Relaxed point defects in CaTiO3 (R3c)

Each is one defect in a periodic cell, named by the atoms that it adds and removes. Nearby atoms may have rearranged, and its site needn't be the most stable one. Unless it was free, the lattice is the bulk crystal's, which may come from another functional.

O in place of one Ti atom (Ca16O49Ti15, charge -2), loosely relaxed in r2SCAN:
80
Lattice="10.8433 0 0 5.4216 -9.3906 0 5.4216 -3.1302 -8.9069" pbc="T T T"
Ti 10.831 -3.168 -8.899
O 17.749 -8.964 -7.973
O 12.361 -8.94 -7.968
O 15.131 -8.257 -7.957
O 7.401 -3.717 -7.964
O 12.454 -3.594 -7.981
O 10.182 -10.952 -7.938
O 15.903 -10.967 -7.915
O 9.673 -8.436 -7.925
O 7.764 -6.351 -7.885
O 13.285 -6.188 -7.942
O 15.063 -4.039 -7.913
Ca 13.495 -10.988 -7.812
O 9.859 -4.329 -7.848
O 5.236 -2.968 -7.788
Ca 18.808 -10.957 -7.711
Ca 10.872 -6.367 -7.676
Ca 16.279 -6.125 -7.745
Ti 16.222 -9.362 -6.685
Ti 8.158 -4.68 -6.683
Ti 10.847 -9.389 -6.611
Ti 13.482 -4.655 -6.633
O 12.021 -10.643 -5.848
O 14.664 -9.883 -5.783
O 16.601 -7.761 -5.775
O 9.384 -5.963 -5.751
O 17.478 -10.442 -5.724
O 11.315 -7.845 -5.733
O 14.74 -5.721 -5.684
O 6.568 -5.149 -5.715
O 11.966 -5.124 -5.739
O 13.888 -3.063 -5.709
O 8.567 -3.208 -5.555
O 9.358 -9.809 -5.54
Ca 8.087 -7.834 -5.446
Ca 13.616 -7.79 -5.434
Ca 10.843 -3.081 -5.445
Ca 5.376 -3.171 -5.348
Ti 13.556 -10.946 -4.467
Ti 5.44 -6.275 -4.45
Ti 10.795 -6.266 -4.454
Ti 18.926 -10.936 -4.415
O 13.084 -9.337 -3.615
O 12.438 -6.672 -3.569
O 9.706 -7.43 -3.486
O 15.13 -7.395 -3.499
O 7.037 -6.728 -3.54
O 10.414 -4.691 -3.527
O 12.326 -2.715 -3.53
O 6.91 -2.639 -3.484
O 7.716 -9.414 -3.389
O 5.074 -4.709 -3.428
O 4.199 -2.092 -3.423
O 9.66 -1.945 -3.436
Ca 8.097 -4.649 -3.26
Ca 10.793 -9.444 -3.198
Ca 13.567 -4.691 -3.209
Ca 16.27 -9.385 -2.766
Ti 13.505 -7.833 -2.251
Ti 8.119 -7.813 -2.189
Ti 5.416 -3.136 -2.184
Ti 10.835 -3.129 -2.211
O 14.581 -8.914 -1.348
O 11.935 -8.268 -1.301
O 8.571 -6.204 -1.271
O 13.906 -6.218 -1.306
O 12.033 -4.307 -1.292
O 9.234 -3.611 -1.302
O 5.838 -1.553 -1.26
O 9.325 -8.967 -1.216
O 6.683 -8.144 -1.201
O 6.583 -4.261 -1.222
O 3.885 -3.588 -1.181
O 11.234 -1.724 -1.2
Ca 5.36 -6.334 -0.969
Ca 10.847 -6.269 -1.002
Ca 2.651 -1.55 -0.965
Ca 8.214 -1.514 -0.983
Ti 8.144 -4.703 -0.027
Ti 13.519 -4.724 -0.009

O in place of one Ti atom (Ca16O49Ti15, charge -4), loosely relaxed in r2SCAN:
80
Lattice="10.8433 0 0 5.4216 -9.3906 0 5.4216 -3.1302 -8.9069" pbc="T T T"
Ti 8.144 -7.843 -8.899
O 10.116 -10.404 -8.309
O 15.827 -10.971 -7.956
O 12.37 -8.986 -7.985
O 17.82 -9.033 -7.982
O 15.148 -8.303 -7.97
O 13.149 -6.355 -7.886
O 7.683 -6.296 -7.925
O 9.717 -4.297 -7.938
O 7.196 -3.715 -7.925
O 12.351 -3.654 -7.916
Ca 13.405 -11.033 -7.767
O 9.601 -8.094 -7.759
Ca 16.259 -6.17 -7.8
O 14.934 -4.389 -7.848
Ca 18.918 -11.101 -7.698
Ca 10.868 -6.23 -7.611
O 10.944 -11.252 -7.507
Ti 10.801 -9.41 -6.768
Ti 16.255 -9.405 -6.695
Ti 8.067 -4.679 -6.712
Ti 13.62 -4.729 -6.679
O 17.47 -10.576 -5.786
O 16.676 -7.809 -5.776
O 9.295 -9.91 -5.718
O 14.73 -9.876 -5.733
O 11.256 -7.83 -5.731
O 9.316 -5.857 -5.7
O 11.938 -5.175 -5.698
O 6.504 -5.136 -5.702
O 13.943 -3.158 -5.665
O 12.085 -10.397 -5.551
O 14.671 -5.9 -5.592
O 8.516 -3.143 -5.644
Ca 8.176 -7.845 -5.53
Ca 5.422 -3.073 -5.46
Ca 13.516 -7.9 -5.403
Ca 10.829 -3.163 -5.442
Ti 10.843 -6.287 -4.503
Ti 16.273 -6.299 -4.493
Ti 13.515 -1.582 -4.457
Ti 8.134 -1.563 -4.449
O 9.685 -7.478 -3.554
O 7.689 -9.423 -3.503
O 12.421 -6.753 -3.509
O 7.026 -6.705 -3.525
O 10.439 -4.741 -3.479
O 6.947 -2.698 -3.495
O 12.372 -2.743 -3.525
O 4.279 -2.043 -3.493
O 9.719 -2.037 -3.459
O 13.241 -9.371 -3.446
O 15.202 -7.425 -3.4
O 5.049 -4.736 -3.431
Ca 10.909 -9.418 -3.282
Ca 8.142 -4.681 -3.276
Ca 13.549 -4.736 -3.249
Ca 16.244 -9.443 -2.76
Ti 8.161 -7.849 -2.253
Ti 13.573 -7.84 -2.168
Ti 10.843 -3.164 -2.216
Ti 5.419 -3.114 -2.214
O 9.365 -9.02 -1.322
O 6.716 -8.224 -1.273
Ca 5.498 -6.299 -1.323
O 8.57 -6.244 -1.31
O 13.999 -6.174 -1.301
O 6.622 -4.266 -1.285
O 12.043 -4.328 -1.293
O 9.263 -3.627 -1.251
O 5.886 -1.555 -1.282
O 14.588 -8.924 -1.203
O 11.971 -8.248 -1.23
O 3.875 -3.533 -1.223
O 11.232 -1.74 -1.222
Ca 10.849 -6.264 -0.999
Ca 2.611 -1.518 -0.917
Ca 8.245 -1.545 -0.887
Ti 8.125 -4.725 -0.013
Ti 5.398 -0.026 -0.009

O in place of one Ti atom (Ca16O49Ti15, charge -1, atomic moments summing to 0.9 μB), loosely relaxed in r2SCAN:
80
Lattice="10.8433 0 0 5.4216 -9.3906 0 5.4216 -3.1302 -8.9069" pbc="T T T"
Ti 10.827 -3.138 -8.904
O 10.268 -11.099 -7.976
O 12.354 -8.954 -7.971
O 17.744 -8.96 -7.969
O 15.147 -4.025 -7.975
O 7.362 -3.688 -8.01
O 12.461 -3.591 -7.991
O 15.913 -10.954 -7.913
O 9.681 -8.486 -7.939
O 15.114 -8.272 -7.941
O 7.78 -6.349 -7.87
O 13.272 -6.182 -7.942
O 9.781 -4.282 -7.854
Ca 13.521 -10.965 -7.809
Ca 18.844 -10.945 -7.716
Ca 10.831 -6.345 -7.706
Ca 16.283 -6.177 -7.746
O 5.23 -3.035 -7.621
Ti 16.23 -9.364 -6.678
Ti 10.877 -9.374 -6.617
Ti 8.147 -4.698 -6.645
Ti 13.458 -4.665 -6.635
O 12.034 -10.648 -5.841
O 14.681 -9.895 -5.764
O 16.609 -7.757 -5.777
O 9.357 -5.939 -5.754
O 11.95 -5.114 -5.753
O 17.486 -10.448 -5.732
O 11.304 -7.837 -5.749
O 14.74 -5.72 -5.701
O 6.547 -5.116 -5.74
O 13.911 -3.073 -5.728
O 9.371 -9.851 -5.582
O 8.542 -3.219 -5.548
Ca 8.1 -7.857 -5.445
Ca 13.621 -7.793 -5.437
Ca 10.821 -3.068 -5.433
Ca 5.374 -3.146 -5.227
Ti 13.549 -10.936 -4.466
Ti 16.274 -6.28 -4.457
Ti 18.925 -10.943 -4.432
Ti 10.796 -6.262 -4.443
O 13.082 -9.334 -3.61
O 7.037 -6.714 -3.558
O 12.429 -6.662 -3.583
O 9.707 -7.428 -3.504
O 15.126 -7.39 -3.504
O 10.419 -4.699 -3.521
O 12.325 -2.714 -3.54
O 7.732 -9.41 -3.415
O 5.081 -4.712 -3.409
O 6.911 -2.623 -3.444
O 4.192 -2.098 -3.402
O 9.651 -1.955 -3.427
Ca 10.785 -9.434 -3.186
Ca 13.561 -4.692 -3.198
Ca 8.113 -4.645 -3.241
Ca 16.268 -9.385 -2.792
Ti 13.499 -7.828 -2.255
Ti 8.119 -7.804 -2.203
Ti 5.41 -3.131 -2.151
Ti 10.837 -3.124 -2.212
O 14.57 -8.916 -1.359
O 11.929 -8.27 -1.296
O 8.558 -6.197 -1.272
O 13.905 -6.224 -1.302
O 12.048 -4.29 -1.28
O 9.252 -3.609 -1.273
O 9.324 -8.95 -1.218
O 6.674 -8.142 -1.234
O 6.595 -4.25 -1.213
O 3.894 -3.599 -1.151
O 11.243 -1.716 -1.213
O 5.81 -1.549 -1.235
Ca 5.371 -6.299 -1.016
Ca 10.844 -6.255 -1.018
Ca 2.667 -1.55 -0.996
Ca 8.176 -1.529 -1.027
Ti 8.144 -4.696 -0.021
Ti 13.518 -4.73 -0.003

O in place of one Ti atom (Ca16O49Ti15, charge -3, atomic moments summing to 0.9 μB), loosely relaxed in r2SCAN:
80
Lattice="10.8433 0 0 5.4216 -9.3906 0 5.4216 -3.1302 -8.9069" pbc="T T T"
Ti 13.534 -7.834 -8.889
Ti 10.842 -3.141 -8.894
O 10.346 -10.677 -8.103
O 15.874 -10.931 -7.951
O 12.381 -9.011 -7.98
O 17.808 -8.968 -7.959
O 15.143 -8.276 -7.957
O 10.657 -11.99 -7.852
O 9.722 -8.299 -7.944
O 7.809 -6.309 -7.915
O 14.895 -4.558 -7.878
O 9.763 -4.249 -7.859
O 7.25 -3.707 -7.912
O 12.402 -3.583 -7.935
Ca 13.488 -11.022 -7.795
O 13.079 -6.378 -7.823
Ca 16.342 -6.2 -7.82
Ca 18.932 -10.993 -7.709
Ca 10.796 -6.263 -7.622
Ti 16.236 -9.382 -6.693
Ti 8.101 -4.678 -6.662
Ti 13.581 -4.714 -6.669
Ti 10.87 -9.331 -6.629
O 12.023 -10.577 -5.812
O 17.479 -10.5 -5.772
O 14.686 -9.896 -5.769
O 16.603 -7.782 -5.763
O 9.324 -9.843 -5.675
O 11.298 -7.81 -5.725
O 9.313 -5.923 -5.716
O 6.518 -5.174 -5.717
O 11.9 -5.139 -5.718
O 13.932 -3.09 -5.723
O 8.54 -3.191 -5.56
O 14.633 -5.786 -5.484
Ca 10.847 -3.118 -5.468
Ca 8.096 -7.844 -5.422
Ca 13.59 -7.823 -5.428
Ca 5.403 -3.151 -5.444
Ti 13.568 -10.945 -4.452
Ti 10.822 -6.223 -4.466
Ti 16.26 -6.292 -4.449
Ti 13.511 -1.572 -4.447
O 13.115 -9.33 -3.588
O 12.34 -2.732 -3.553
O 7.711 -9.419 -3.457
O 9.7 -7.446 -3.526
O 7.031 -6.719 -3.532
O 12.409 -6.682 -3.523
O 10.395 -4.69 -3.492
O 6.914 -2.64 -3.494
O 4.247 -2.061 -3.477
O 15.166 -7.436 -3.421
O 5.096 -4.718 -3.408
O 9.665 -1.955 -3.424
Ca 13.578 -4.711 -3.268
Ca 10.819 -9.413 -3.186
Ca 8.101 -4.66 -3.236
Ca 16.269 -9.4 -2.715
Ti 8.154 -7.806 -2.218
Ti 13.526 -7.833 -2.224
Ti 5.417 -3.112 -2.203
Ti 10.839 -3.146 -2.205
O 9.333 -8.982 -1.251
O 14.538 -8.929 -1.261
O 11.933 -8.258 -1.281
O 8.571 -6.213 -1.29
O 13.947 -6.21 -1.298
O 12.042 -4.303 -1.277
O 6.622 -4.242 -1.261
O 6.706 -8.162 -1.241
O 3.869 -3.557 -1.238
O 9.266 -3.606 -1.231
O 11.268 -1.727 -1.227
O 5.84 -1.549 -1.244
Ca 5.429 -6.267 -1.104
Ca 10.846 -6.254 -1.008
Ca 8.217 -1.557 -0.881
Ca 2.654 -1.517 -0.906
Ti 13.573 -4.722 -0.013

Ca in place of one Ti atom (Ca17O48Ti15, charge -2), loosely relaxed in r2SCAN:
80
Lattice="10.8433 0 0 5.4216 -9.3906 0 5.4216 -3.1302 -8.9069" pbc="T T T"
Ti 8.122 -7.811 -8.88
Ti 13.538 -7.84 -8.882
Ti 10.856 -3.131 -8.879
O 15.927 -10.939 -7.897
O 10.283 -10.698 -7.908
O 12.371 -8.971 -7.945
O 17.778 -8.91 -7.898
O 15.101 -8.333 -7.905
O 9.647 -8.195 -7.868
O 13.125 -6.34 -7.857
O 7.735 -6.229 -7.942
O 14.966 -4.526 -7.91
O 9.768 -4.251 -7.863
O 7.278 -3.564 -7.912
O 12.427 -3.591 -7.946
Ca 13.608 -10.914 -7.637
Ca 18.902 -10.931 -7.636
Ca 10.843 -6.259 -7.576
Ca 16.268 -6.338 -7.634
Ti 10.811 -9.435 -6.67
Ti 13.606 -4.695 -6.671
Ti 8.104 -4.648 -6.67
Ti 16.261 -9.389 -6.648
O 12.029 -10.567 -5.747
O 17.449 -10.509 -5.687
O 14.709 -9.852 -5.685
O 11.227 -7.799 -5.694
O 16.643 -7.816 -5.681
O 9.325 -5.824 -5.696
O 11.986 -5.157 -5.692
O 6.525 -5.132 -5.742
O 13.987 -3.088 -5.743
O 9.294 -9.824 -5.605
O 14.711 -5.823 -5.606
O 8.531 -3.139 -5.602
Ca 8.162 -7.799 -5.443
Ca 13.514 -7.808 -5.441
Ca 10.848 -3.166 -5.441
Ca 5.423 -3.127 -5.341
Ti 10.841 -6.26 -4.477
Ti 13.547 -10.939 -4.425
Ti 5.433 -6.268 -4.423
Ti 13.535 -1.574 -4.425
O 13.094 -9.332 -3.576
O 7.064 -6.68 -3.58
O 12.381 -2.777 -3.577
O 9.678 -7.388 -3.488
O 12.408 -6.711 -3.491
O 10.45 -4.686 -3.486
O 7.757 -9.412 -3.437
O 15.116 -7.362 -3.439
O 5.075 -4.684 -3.442
O 6.943 -2.656 -3.444
O 4.259 -2.057 -3.45
O 9.666 -2.014 -3.446
Ca 10.795 -9.384 -3.223
Ca 16.263 -9.392 -3.169
Ca 8.155 -4.662 -3.226
Ca 13.566 -4.739 -3.223
Ti 8.131 -7.783 -2.223
Ti 13.515 -7.841 -2.221
Ti 5.417 -3.127 -2.197
Ti 10.871 -3.15 -2.223
O 14.567 -9.059 -1.407
O 6.562 -8.083 -1.396
O 11.405 -1.639 -1.401
O 11.936 -8.277 -1.277
O 8.553 -6.201 -1.276
O 12.05 -4.303 -1.281
O 9.305 -8.909 -1.213
O 13.91 -6.276 -1.207
O 6.631 -4.22 -1.242
O 3.878 -3.624 -1.239
O 9.327 -3.598 -1.207
O 5.765 -1.548 -1.235
Ca 10.846 -6.255 -0.994
Ca 5.37 -6.189 -0.941
Ca 2.789 -1.55 -0.942
Ca 8.1 -1.638 -0.94
Ca 16.262 -9.39 -0.018

Ti in place of one Ca atom (Ca15O48Ti17, charge +2), relaxed in r2SCAN:
80
Lattice="10.8433 0 0 5.4216 -9.3906 0 5.4216 -3.1302 -8.9069" pbc="T T T"
Ti 13.547 -7.855 -8.853
Ti 18.94 -7.805 -8.852
Ti 10.862 -3.116 -8.853
O 10.47 -10.894 -8.053
O 15.043 -4.269 -8.056
O 7.02 -3.624 -8.053
O 15.903 -10.932 -7.906
O 17.782 -8.94 -7.908
O 9.703 -8.299 -7.922
O 15.123 -8.31 -7.914
O 13.185 -6.239 -7.914
O 9.65 -4.247 -7.921
O 12.417 -8.951 -7.792
O 7.729 -6.278 -7.79
Ca 16.234 -6.256 -7.751
O 12.391 -3.564 -7.797
Ca 13.561 -10.982 -7.748
Ca 18.986 -10.937 -7.749
Ca 10.839 -6.253 -7.634
Ti 10.76 -9.431 -6.7
Ti 16.259 -9.383 -6.667
Ti 13.636 -4.73 -6.69
Ti 8.115 -4.599 -6.687
O 9.2 -9.849 -5.775
O 14.786 -5.896 -5.785
O 8.564 -3.041 -5.777
O 11.724 -10.908 -5.651
O 17.464 -10.56 -5.708
O 14.659 -9.839 -5.703
O 11.155 -7.886 -5.652
O 16.677 -7.785 -5.697
O 9.288 -5.717 -5.658
O 12.105 -5.178 -5.647
O 6.395 -4.701 -5.638
O 14.42 -3.184 -5.65
Ca 8.17 -7.788 -5.476
Ca 13.503 -7.805 -5.477
Ca 10.858 -3.18 -5.478
Ti 5.421 -3.115 -4.976
Ti 18.968 -10.937 -4.477
Ti 16.244 -6.262 -4.47
Ti 8.146 -1.577 -4.472
Ti 10.838 -6.259 -4.425
O 7.826 -9.423 -3.464
O 13.136 -9.402 -3.532
O 9.643 -7.331 -3.453
O 15.09 -7.294 -3.463
O 12.375 -6.772 -3.454
O 6.987 -6.683 -3.543
O 4.99 -4.582 -3.525
O 6.893 -2.783 -3.532
O 12.417 -2.711 -3.537
O 9.623 -2.068 -3.468
O 4.398 -2.041 -3.543
O 10.521 -4.687 -3.447
Ca 16.262 -9.385 -3.229
Ca 10.831 -9.34 -3.191
Ca 8.178 -4.715 -3.194
Ca 13.509 -4.73 -3.191
Ti 8.132 -7.81 -2.211
Ti 13.538 -7.825 -2.211
Ti 10.846 -3.134 -2.212
Ti 5.418 -3.131 -2.098
O 14.753 -8.952 -1.329
O 6.565 -8.295 -1.321
O 11.226 -1.537 -1.324
O 9.324 -8.902 -1.223
O 12.023 -8.323 -1.206
O 8.473 -6.252 -1.207
O 13.89 -6.263 -1.215
O 6.598 -4.268 -1.208
O 12.042 -4.212 -1.207
O 3.853 -3.574 -1.204
O 9.32 -3.619 -1.217
O 5.82 -1.553 -1.205
Ca 5.391 -6.287 -1.011
Ca 10.842 -6.26 -0.993
Ca 8.165 -1.568 -1.007
Ca 2.698 -1.526 -1.002
Ti 16.258 -9.388 -0.013

Ti in place of one Ca atom (Ca15O48Ti17, charge +1, atomic moments summing to 0.9 μB), loosely relaxed in r2SCAN:
80
Lattice="10.8433 0 0 5.4216 -9.3906 0 5.4216 -3.1302 -8.9069" pbc="T T T"
Ti 8.116 -7.806 -8.861
Ti 13.541 -7.834 -8.864
Ti 10.852 -3.132 -8.862
O 10.475 -10.895 -8.038
O 15.041 -4.267 -8.047
O 7.024 -3.624 -8.048
O 15.891 -10.931 -7.919
O 17.784 -8.951 -7.919
O 9.699 -8.299 -7.921
O 15.123 -8.304 -7.918
O 13.184 -6.241 -7.918
O 9.653 -4.25 -7.932
O 12.411 -8.947 -7.801
O 7.732 -6.282 -7.8
O 12.388 -3.565 -7.814
Ca 13.558 -10.975 -7.736
Ca 18.99 -10.943 -7.731
Ca 10.841 -6.255 -7.665
Ca 16.235 -6.255 -7.742
Ti 10.794 -9.448 -6.676
Ti 16.262 -9.386 -6.683
Ti 13.635 -4.693 -6.668
Ti 8.085 -4.617 -6.667
O 9.197 -9.854 -5.772
O 14.786 -5.894 -5.784
O 8.557 -3.039 -5.779
O 17.445 -10.565 -5.712
O 14.667 -9.828 -5.704
O 11.156 -7.876 -5.651
O 16.689 -7.793 -5.706
O 9.298 -5.723 -5.66
O 12.09 -5.182 -5.651
O 11.775 -10.801 -5.63
O 6.449 -4.804 -5.642
O 14.293 -3.18 -5.648
Ca 8.176 -7.791 -5.483
Ca 13.506 -7.803 -5.49
Ca 10.85 -3.181 -5.483
Ti 5.426 -3.119 -4.904
Ti 13.568 -10.957 -4.478
Ti 18.963 -10.934 -4.484
Ti 16.248 -6.275 -4.479
Ti 10.841 -6.259 -4.436
O 7.797 -9.398 -3.481
O 13.148 -9.398 -3.515
O 9.643 -7.329 -3.453
O 15.087 -7.327 -3.48
O 12.381 -6.769 -3.46
O 6.989 -6.689 -3.53
O 4.977 -4.632 -3.503
O 6.959 -2.769 -3.496
O 12.404 -2.703 -3.518
O 9.654 -2.06 -3.48
O 4.345 -1.996 -3.507
O 10.524 -4.686 -3.447
Ca 16.26 -9.389 -3.236
Ca 10.84 -9.326 -3.193
Ca 8.19 -4.73 -3.193
Ca 13.497 -4.726 -3.19
Ti 8.123 -7.815 -2.218
Ti 13.543 -7.827 -2.214
Ti 10.85 -3.125 -2.219
Ti 5.421 -3.129 -2.147
O 14.752 -8.952 -1.315
O 6.563 -8.293 -1.309
O 11.227 -1.538 -1.308
O 9.322 -8.913 -1.239
O 12.021 -8.315 -1.213
O 8.475 -6.256 -1.209
O 13.902 -6.258 -1.229
O 6.594 -4.272 -1.209
O 12.039 -4.216 -1.21
O 3.855 -3.576 -1.207
O 9.312 -3.619 -1.225
O 5.825 -1.551 -1.216
Ca 5.394 -6.277 -1.003
Ca 10.84 -6.258 -0.995
Ca 8.16 -1.572 -1.01
Ca 2.708 -1.535 -1.008
Ti 16.259 -9.39 -0.002

One Ca vacancy (Ca39O120Ti40, charge -2), loosely relaxed in r2SCAN:
199
Lattice="2.7108 -14.0858 0 13.5541 -1.5651 -4.4535 8.1325 7.8255 8.9069" pbc="T T T"
Ti 13.55 -1.565 -4.377
O 15.904 -14.027 -3.506
O 13.168 -9.377 -3.466
O 15.086 -7.387 -3.459
O 12.412 -6.714 -3.467
O 12.325 -2.691 -3.506
O 15.092 -11.427 -3.448
Ca 13.574 -14.089 -3.156
Ca 16.256 -9.412 -3.191
Ca 13.544 -4.672 -3.156
Ti 16.282 -12.576 -2.168
Ti 10.843 -12.522 -2.194
Ti 8.132 -7.82 -2.2
Ti 13.546 -7.819 -2.196
Ti 10.883 -3.081 -2.166
Ti 16.204 -3.118 -2.166
O 16.631 -10.923 -1.252
O 11.976 -8.29 -1.252
O 6.604 -13.65 -1.239
O 12.013 -13.597 -1.209
O 9.282 -12.982 -1.234
O 14.715 -12.989 -1.203
O 5.801 -10.939 -1.242
O 11.221 -10.923 -1.247
O 9.305 -8.939 -1.226
O 14.721 -8.947 -1.224
O 6.571 -8.287 -1.239
O 17.405 -8.275 -1.243
O 13.904 -6.271 -1.216
O 8.515 -6.249 -1.221
O 6.604 -4.249 -1.235
O 12.024 -4.237 -1.199
O 17.466 -4.242 -1.245
O 14.759 -3.708 -1.204
O 9.283 -3.611 -1.242
O 5.813 -1.55 -1.233
O 16.64 -1.552 -1.208
O 11.1 -1.533 -1.206
O 14.807 0.549 -1.205
Ca 8.132 -10.957 -0.977
Ca 13.553 -10.968 -0.974
Ca 18.962 -10.998 -0.973
Ca 5.418 -6.259 -0.978
Ca 10.85 -6.246 -0.971
Ca 16.238 -6.228 -0.968
Ca 8.168 -1.554 -0.967
Ti 5.419 -9.397 0.021
Ti 10.842 -9.389 0.02
Ti 16.263 -9.396 0.016
Ti 2.706 -4.697 0.032
Ti 8.137 -4.684 0.026
Ti 18.967 -4.69 0.019
Ti 13.542 -4.63 0.04
Ti 5.41 -0.007 0.034
Ti 10.901 -0.022 0.04
Ti 16.213 -0.041 0.036
O 7.738 -12.5 0.984
O 4.245 -10.506 0.986
O 9.671 -10.516 0.98
O 15.098 -10.518 0.994
O 20.514 -10.509 0.991
O 6.981 -9.854 0.991
O 17.829 -9.856 0.982
O 12.405 -9.838 0.989
O 5.041 -7.807 0.982
O 10.458 -7.807 0.987
O 15.892 -7.817 0.997
O 6.952 -5.813 0.99
O 12.356 -5.823 0.985
O 17.79 -5.813 0.985
O 4.273 -5.158 0.987
O 15.106 -5.182 1.013
O 9.688 -5.141 1.005
O 2.332 -3.124 0.992
O 7.749 -3.107 0.992
O 18.589 -3.12 0.995
O 4.242 -1.107 0.998
O 9.644 -1.105 1.005
O 1.58 -0.506 0.954
O 6.972 -0.458 1.005
O 17.837 -0.474 0.988
O 10.466 1.604 0.985
O 15.91 1.59 1.006
Ca 8.129 -7.825 1.249
Ca 13.559 -7.805 1.238
O 13.2 -3.198 1.161
Ca 10.858 -3.11 1.25
O 15.143 -1.057 1.156
O 12.314 -0.441 1.167
Ca 13.563 1.543 1.249
Ca 8.147 1.555 1.234
Ca 18.96 1.553 1.244
Ca 5.4 -12.544 1.294
Ca 18.971 -7.823 1.252
Ca 5.408 -3.119 1.263
Ca 16.242 -3.128 1.253
Ti 10.851 -6.252 2.244
Ti 13.554 -1.564 2.234
Ti 18.965 -1.558 2.249
Ti 10.846 3.124 2.241
Ti 16.264 3.125 2.247
Ti 8.13 -10.966 2.251
Ti 5.415 -6.264 2.251
Ti 16.258 -6.255 2.251
Ti 21.691 -6.262 2.252
Ti 8.139 -1.555 2.252
O 8.519 -9.374 3.207
O 13.934 -9.367 3.212
O 19.355 -9.371 3.212
O 6.589 -7.393 3.217
O 12.022 -7.377 3.219
O 17.444 -7.376 3.222
O 22.871 -7.372 3.219
O 9.278 -6.725 3.206
O 14.707 -6.723 3.227
O 20.124 -6.727 3.208
O 5.804 -4.684 3.214
O 11.216 -4.681 3.225
O 16.641 -4.674 3.216
O 22.062 -4.675 3.207
O 9.322 -2.679 3.216
O 20.156 -2.683 3.214
O 6.585 -2.023 3.23
O 17.423 -2.032 3.227
O 8.524 0.019 3.223
O 19.353 0.016 3.217
O 6.621 2.004 3.203
O 12.026 2.026 3.23
O 17.443 2.019 3.231
O 3.906 2.655 3.237
O 9.292 2.67 3.217
O 14.704 2.664 3.21
O 20.121 2.661 3.205
O 14.738 -2.664 3.277
O 12.013 -2.042 3.279
O 13.919 0.013 3.276
Ca 10.869 -0.006 3.448
Ca 10.845 -9.39 3.47
Ca 16.263 -9.391 3.475
Ca 8.136 -4.689 3.479
Ca 13.55 -4.672 3.451
Ca 18.974 -4.69 3.481
Ca 5.412 0.004 3.48
Ca 16.251 -0.012 3.45
Ca 21.68 -0.004 3.487
Ca 18.978 4.698 3.49
Ti 8.134 -7.829 4.469
Ti 13.55 -7.825 4.476
Ti 18.978 -7.826 4.476
Ti 10.847 -3.124 4.481
Ti 16.254 -3.129 4.485
Ti 21.688 -3.136 4.489
Ti 8.136 1.564 4.475
Ti 13.559 1.562 4.481
Ti 18.971 1.578 4.487
O 9.694 -8.287 5.438
O 7.756 -6.246 5.435
O 13.173 -6.246 5.443
O 18.599 -6.246 5.447
O 9.655 -4.251 5.442
O 20.504 -4.262 5.439
O 6.974 -3.599 5.444
O 17.82 -3.595 5.45
O 6.958 0.445 5.44
O 17.796 0.447 5.448
O 9.693 1.105 5.448
O 7.75 3.147 5.435
O 13.178 3.156 5.446
O 9.661 5.139 5.441
O 15.08 5.142 5.439
O 17.815 5.797 5.446
O 15.108 -8.288 5.452
O 15.085 -4.255 5.454
O 12.39 -3.605 5.467
O 10.458 -1.547 5.453
O 15.894 -1.546 5.46
O 12.373 0.459 5.461
O 15.118 1.12 5.461
O 18.612 3.135 5.46
Ca 10.841 -6.257 5.726
Ca 16.267 -6.26 5.714
Ca 8.124 -1.571 5.71
Ca 13.551 -1.568 5.677
Ca 18.968 -1.569 5.699
Ca 10.848 3.129 5.704
Ca 16.284 3.144 5.717
Ti 13.547 -4.703 6.712
Ti 10.839 0.001 6.706
Ti 8.126 4.697 6.707
Ti 13.556 4.695 6.707
O 12.003 -5.174 7.679
O 12.022 -1.12 7.67
O 9.288 -0.464 7.677
O 11.218 1.582 7.673
O 9.314 3.573 7.666
O 11.998 4.233 7.673
O 8.496 6.273 7.669
Ca 10.842 -3.137 7.941
Ca 10.831 6.259 7.948
